Relaxed structures from a DFT study of a regular O atom near the interface of amorphous HfO2 on amorphous In3GaZn2O8

They can include metastable forms and reference structures, such as a clean host or a free molecule. Learned potentials proposed many of the starting structures, and made any amorphous part.

A reaction's end (Ga10HHf40In30O160Zn20, charge +1), relaxed in HSE06:
261
Lattice="11 0 0 0 11 0 0 0 26.6804" pbc="T T T"
O 7.935 0.959 0.002
In 1.726 9.249 0.242
O 4.321 5.776 0.339
O 5.021 0.022 0.562
Ga 0.846 4.07 0.756
O 3.462 8.281 0.767
O 10.534 5.398 0.936
In 9.652 1.812 0.951
Zn 5.044 1.888 1.078
O 0.419 7.79 1.138
O 7.011 5.321 1.44
Zn 6.921 7.425 1.444
O 7.458 9.634 1.469
O 8.881 7.348 1.641
In 9.639 9.397 1.801
O 0.588 2.602 1.925
O 0.725 10.211 1.902
In 1.897 0.948 1.963
O 1.938 5.032 2.038
In 4.841 9.509 1.98
In 3.656 6.512 2.125
Zn 7.227 0.42 2.198
In 8.883 5.252 2.329
O 3.545 2.169 2.418
Zn 5.912 4.119 2.416
Ga 0.728 6.448 2.4
O 9.256 0.397 2.498
O 6.387 2.264 2.547
O 9.137 3.196 2.767
O 5.372 7.614 2.786
O 3.121 10.423 3.009
Zn 3.014 3.798 3.335
O 2.104 7.329 3.332
O 4.592 5.018 3.462
O 5.819 10.692 3.529
O 10.524 5.888 3.67
In 1.553 9.237 3.682
Zn 4.321 0.907 3.781
O 10.345 9.098 3.931
Zn 7.741 2.388 3.969
In 10.966 3.416 3.962
O 7.914 5.606 4.237
O 0.684 1.326 4.272
In 9.989 0.143 4.541
In 5.804 6.544 4.642
In 9.258 7.36 4.633
O 7.311 8.075 4.848
O 1.862 3.801 4.907
O 8.05 0.665 4.971
In 6.691 9.925 5.29
O 3.593 1.409 5.446
O 7.09 3.057 5.698
O 9.832 3.688 5.659
O 3.859 6.829 5.739
Ga 8.098 4.625 5.843
O 1.94 9.178 5.892
In 1.621 1.553 6.142
In 2.615 5.206 6.278
O 6.316 5.467 6.332
O 4.783 9.658 6.294
H 2.155 10.038 6.366
O 10.768 0.067 6.522
O 9.894 7.889 6.526
Ga 3.558 8.326 6.701
Ga 4.29 0.385 6.824
Zn 5.513 3.551 6.867
In 7.642 1.402 6.987
Zn 0.178 9.187 7.021
O 7.454 10.337 7.193
O 5.567 1.529 7.411
O 8.784 5.317 7.448
O 3.833 4.175 7.525
O 1.018 5.545 7.488
O 2.64 0.087 7.552
In 10.546 4.015 7.691
O 0.918 2.346 7.927
Ga 9.118 7.057 7.934
O 9.117 2.292 8.077
Zn 6.462 5.991 8.152
O 3.016 8.068 8.447
In 10.39 0.59 8.564
O 7.526 7.574 8.717
O 6.369 4.014 8.797
O 0.536 9.725 8.879
Zn 1.398 6.671 9.046
In 7.053 9.694 9.092
O 10.371 7.017 9.276
Zn 5.425 1.325 9.431
In 2.664 9.944 9.436
Zn 2.036 2.15 9.481
O 4.926 10.41 9.534
In 4.365 4.435 9.57
O 7.302 1.169 9.7
O 9.092 10.039 9.713
In 8.049 3.325 9.761
O 10.034 4.242 9.799
O 5.333 6.365 9.754
O 3.973 2.447 9.893
O 2.696 5.629 10.221
Ga 10.518 8.783 10.286
O 10.457 1.242 10.507
O 2.276 0.534 10.665
In 3.773 7.328 10.719
Ga 9.779 5.915 10.793
O 1.263 7.882 10.756
In 6.985 7.058 11.023
O 6.56 9.069 11.08
In 8.577 0.568 11.244
O 1.632 3.019 11.226
O 7.992 5.271 11.159
O 9.135 7.675 11.324
O 3.489 9.17 11.489
Ga 5.106 10.136 11.542
In 10.599 3.056 11.668
O 8.498 2.694 11.764
Zn 0.775 0.385 11.866
In 3.567 1.947 11.952
O 4.036 4.073 12.099
In 2.042 4.845 12.111
O 10.822 9.682 12.067
O 5.406 0.89 12.186
O 10.861 5.242 12.165
O 5.247 6.807 12.445
In 1.318 8.302 12.805
Zn 8.07 4.236 12.912
O 8.034 10.663 12.986
In 9.11 8.788 13.101
O 10.792 1.496 13.162
Ga 4.965 5.151 13.227
O 2.289 6.491 13.413
O 2.572 0.978 13.518
O 5.17 9.862 13.624
O 6.391 4.159 13.753
O 1.199 3.896 13.934
O 10.649 7.538 13.905
Zn 5.801 8.036 13.94
O 7.662 7.676 14.005
Hf 6.353 0.407 14.198
Zn 3.356 10.368 14.35
O 9.252 4.61 14.397
Hf 0.044 5.623 14.387
Zn 9.786 0.727 14.734
Hf 1.177 2.027 14.695
O 2.232 8.769 14.676
O 5.213 1.935 15.047
O 4.33 5.324 14.977
O 8.062 0.419 15.373
Hf 3.1 6.971 15.38
O 0.488 10.95 15.391
Zn 8.285 6.731 15.526
O 10.437 2.431 15.684
Hf 5.836 3.909 15.728
O 4.868 7.987 15.652
O 1.499 5.843 15.928
O 2.465 2.406 16.218
O 5.834 10.77 16.154
O 7.5 2.803 16.339
O 10.011 5.973 16.25
O 3.104 10.753 16.293
Hf 9.258 3.894 16.418
O 6.979 5.442 16.363
Hf 1.367 9.742 16.678
Hf 4.343 1.246 16.825
O 7.632 7.945 17.034
Hf 5.794 8.935 17.181
Hf 7.78 0.928 17.306
O 4.71 3.392 17.31
O 2.478 7.842 17.292
O 10.788 8.304 17.387
O 0.099 4.112 17.619
Hf 0.619 6.431 17.684
O 9.462 10.693 17.66
Hf 1.975 3.325 17.907
O 8.615 4.651 18.216
O 5.939 1.276 18.31
O 9.214 2.07 18.272
Hf 7.072 6.024 18.332
Hf 9.022 8.819 18.331
O 5.296 7.388 18.408
O 4.487 9.888 18.524
O 7.207 10.028 18.503
O 1.28 10.679 18.477
O 3.357 1.92 18.669
O 2.164 5.167 18.74
O 0.881 2.132 19.128
Hf 10.468 0.565 19.235
O 5.971 4.821 19.328
Hf 5.239 3.005 19.432
Hf 10.021 3.674 19.443
Hf 3.605 8.141 19.376
O 10.666 5.875 19.526
O 8.335 7.194 19.488
O 1.484 7.713 19.751
O 10.006 9.494 19.993
Hf 5.885 10.69 20.02
Hf 2.492 0.679 20.069
O 6.808 2.444 20.52
Hf 1.516 5.776 20.649
O 4.505 1.026 20.718
O 9.821 1.94 20.72
O 3.615 6.569 20.664
O 2.706 9.71 20.734
O 8.7 4.507 20.753
O 5.062 9.027 20.907
O 0.637 0.189 21.002
O 0.474 3.988 21.042
Hf 9.285 6.352 21.139
O 4.305 3.686 21.154
Hf 0.699 9.078 21.185
O 7.31 10.633 21.382
O 2.304 1.921 21.711
O 0.094 6.983 21.894
Hf 7.469 3.483 22.006
Hf 0.325 2.145 22.07
O 8.029 7.615 22.109
Hf 4.388 5.489 22.222
O 6.405 5.211 22.406
O 2.255 5.631 22.545
Hf 4.149 2.141 22.647
Hf 3.895 9.136 22.585
Hf 8.198 9.53 22.669
O 1.953 8.564 22.823
O 10.211 9.414 22.8
O 4.212 0.024 23.133
O 8.854 5.372 23.105
O 6.187 2.352 23.283
O 8.871 2.618 23.3
O 4.782 7.378 23.288
O 4.034 4.046 23.635
O 0.603 0.672 23.73
O 0.419 3.239 23.82
Hf 7.265 6.586 23.81
Hf 1.348 6.867 23.819
O 7.28 8.644 24.279
O 8.605 10.912 24.279
Hf 9.722 4.202 24.549
O 3.209 1.822 24.564
Hf 7.523 1.71 24.698
Hf 10.511 10.251 24.684
O 10.932 5.913 24.916
O 3.715 9.203 24.882
O 6.133 0.193 24.978
O 5.753 5.811 25.015
O 2.805 6.309 25.055
O 0.587 8.505 25.248
Hf 4.125 0.116 25.27
Hf 1.175 1.901 25.261
O 8.054 3.503 25.521
O 8.409 6.271 25.521
Hf 3.856 4.345 25.598
Hf 4.482 7.395 25.599
Hf 7.308 9.873 26.073
O 10.845 0.573 26.198
O 10.607 3.128 26.218
O 9.313 9.14 26.233
O 2.174 3.517 26.288
Zn 6.777 4.71 26.306
O 5.283 3.203 26.406
Hf 10.044 7.11 26.363
O 2.378 0.308 26.523
O 6.031 8.311 26.576
